Relaxed structures: amorphous Si92Ge8 oxide

A learned potential made each cell by melting and quenching, and DFT then relaxed it at 0 K.

A cell of the glass, with its volume free (Ge3O68Si31), relaxed in r2SCAN+rVV10:
102
Lattice="11.4034 0 0 0 11.4034 0 0 0 11.4034" pbc="T T T"
O 9.416 5.29 0.191
O 1.853 8.643 0.21
Si 0.278 8.255 0.31
Si 2.903 9.862 0.413
O 2.018 11.22 0.363
Si 4.971 6.623 0.633
O 10.731 0.473 0.728
Ge 5.99 0.735 0.668
O 6.694 10.461 0.916
O 1.239 2.389 1.195
Si 0.769 3.927 1.24
O 8.946 2.886 1.298
Ge 0.918 0.711 1.376
O 4.406 0.695 1.381
Si 9.341 4.444 1.583
O 6.057 5.898 1.599
O 3.801 7.157 1.604
O 6.655 1.96 1.714
O 11.247 7.91 1.838
O 3.683 9.743 1.853
O 1.98 4.653 2.041
O 10.852 4.255 2.142
O 8.475 0.236 2.262
Si 8.187 1.839 2.251
Si 7.324 10.491 2.428
O 8.328 5.172 2.624
Si 4.401 10.995 2.615
O 0.973 0.145 3.031
Si 6.767 5.475 3.003
Si 3.401 7.479 3.136
O 5.907 10.839 3.211
Si 0.459 7.641 3.305
O 1.973 8.241 3.275
O 8.004 9.335 3.346
O 6.131 4.125 3.626
Si 1.882 5.136 3.593
O 0.587 6.092 3.717
O 3.502 0.031 3.847
O 8.463 2.211 3.802
O 3.219 6.02 3.872
O 4.55 8.25 3.963
O 6.587 6.616 4.164
Si 1.965 0.107 4.324
O 10.902 8.236 4.436
O 1.685 3.988 4.693
O 4.065 3.024 4.763
Si 5.615 3.383 4.969
Si 5.665 7.678 5
Si 7.902 9.646 4.98
Si 7.872 1.46 5.115
O 7.903 11.254 5.1
O 1.889 1.466 5.175
O 6.339 1.956 5.228
O 1.62 10.249 5.263
Si 2.606 2.884 5.423
O 6.551 8.932 5.495
O 9.071 9.075 5.921
Si 10.396 8.161 5.97
O 5.911 4.333 6.25
O 4.922 7.095 6.323
O 8.751 1.991 6.355
O 10.058 6.713 6.605
Si 1.573 9.537 6.716
O 10.395 4.112 6.913
O 2.755 8.454 6.923
O 0.144 8.808 6.898
O 2.761 3.122 7.002
O 0.127 1.514 7.417
O 8.054 5.29 7.509
Si 9.672 5.445 7.529
Si 3.947 7.55 7.548
Si 6.658 4.479 7.681
O 1.681 10.692 7.83
Si 10.943 2.962 7.928
Ge 8.268 1.95 8.027
O 7.764 0.312 8.296
O 6.928 3.004 8.305
O 3.367 6.257 8.365
Si 0.955 0.56 8.483
Si 2.311 3.034 8.553
O 0.81 3.654 8.671
O 5.689 5.198 8.747
O 4.785 8.368 8.651
O 9.67 2.559 8.898
O 2.16 1.496 9.067
O 10.183 5.53 9.077
O 3.411 3.831 9.402
Si 4.19 5.247 9.361
O 11.287 0.066 9.578
O 6.599 9.787 9.685
Si 7.407 11.163 9.778
Si 5.266 8.96 10.068
O 6.426 0.93 10.415
Si 10.701 5.543 10.61
O 8.82 11.07 10.55
O 4.043 9.872 10.659
O 11.393 6.983 10.792
Si 10.398 10.969 10.828
O 4.303 5.667 10.917
O 0.435 4.479 11.148
O 5.638 7.84 11.185
O 10.752 9.439 11.159

A cell of the glass, with its volume free (Ge3O68Si31), relaxed in r2SCAN+rVV10:
102
Lattice="11.7307 0 0 0 11.7307 0 0 0 11.7307" pbc="T T T"
O 6.764 9.199 0.124
O 8.174 1.636 0.184
O 5.194 3.062 0.846
O 1.787 3.978 0.836
O 9.007 4.963 1.038
O 2.993 7.254 1.126
O 0.12 10.319 1.228
Si 6.705 9.704 1.641
O 6.751 11.322 1.595
Ge 8.131 0.651 1.681
O 9.691 11.643 1.654
O 4.541 5.37 2.041
O 11.39 5.136 2.06
Si 5.042 3.83 2.321
Si 1.081 4.372 2.255
Si 9.863 5.543 2.303
O 5.313 9.206 2.285
Si 3.33 6.37 2.445
O 7.99 9.105 2.409
Si 10.937 10.942 2.405
O 9.781 7.156 2.543
O 6.586 3.978 2.841
O 2.054 5.491 2.949
O 0.707 3.006 3.019
O 3.863 3.125 3.102
O 0.056 0.336 3.187
O 7.961 1.305 3.289
Si 9.24 8.522 3.254
O 10.38 9.688 3.315
O 9.121 4.761 3.521
O 3.785 7.45 3.57
Si 4.724 8.759 3.731
O 2.492 1.241 3.762
Si 0.939 1.579 3.775
Si 7.534 4.759 3.879
O 7.011 6.287 3.885
O 5.564 1.913 4.145
Si 3.873 1.982 4.388
Si 6.868 1.062 4.498
O 3.993 9.986 4.486
O 8.643 8.149 4.739
O 5.977 8.485 4.708
O 6.316 11.286 4.807
Si 7.177 7.472 4.976
O 0.373 1.809 5.282
O 7.421 4.198 5.397
Si 4.792 11.06 5.424
O 4 0.698 5.538
O 3.524 3.122 5.544
O 7.711 1.505 5.842
O 10.076 3.42 6.038
Ge 8.38 3.049 6.276
Si 11.22 2.341 6.488
O 6.913 6.882 6.458
O 4.823 5.083 6.663
Si 4.197 3.599 6.887
O 4.934 10.535 6.961
O 10.245 1.171 7.092
O 5.456 2.629 7.401
Si 5.746 6.212 7.352
O 0.481 2.901 7.645
O 8.064 3.306 7.999
O 4.748 7.323 7.982
O 3.076 3.587 8.056
Si 10.42 0.301 8.424
Si 4.338 10.795 8.424
O 0.223 11.563 8.415
O 6.575 5.469 8.536
O 2.723 10.713 8.51
O 9.537 10.672 8.453
Si 1.74 2.898 8.659
Ge 5.868 1.75 8.833
O 4.732 0.505 9.111
Si 7.384 4.239 9.091
O 2.101 1.419 9.195
Si 1.599 11.622 9.236
O 7.378 1.102 9.343
O 4.976 9.641 9.343
Si 4.755 8.048 9.434
O 9.942 1.182 9.745
O 8.328 8.727 9.714
O 6.076 3.309 9.922
Si 9.323 9.968 9.903
O 1.371 3.727 9.982
O 8.442 4.615 10.232
O 6.038 7.433 10.177
O 3.428 7.779 10.269
Si 8.511 0.881 10.501
O 10.741 9.644 10.604
O 1.275 11.091 10.729
O 3.818 4.48 10.844
Si 7.322 8.121 10.827
O 8.54 11.035 10.852
O 1.658 6.047 10.966
Si 2.173 4.534 11.108
Si 5.294 4.029 11.307
Si 2.339 7.439 11.398
O 1.211 8.558 11.412
Si 0.386 9.922 11.43
Si 8.025 5.407 11.603
O 8.203 6.994 11.557
O 6.418 5.124 11.674
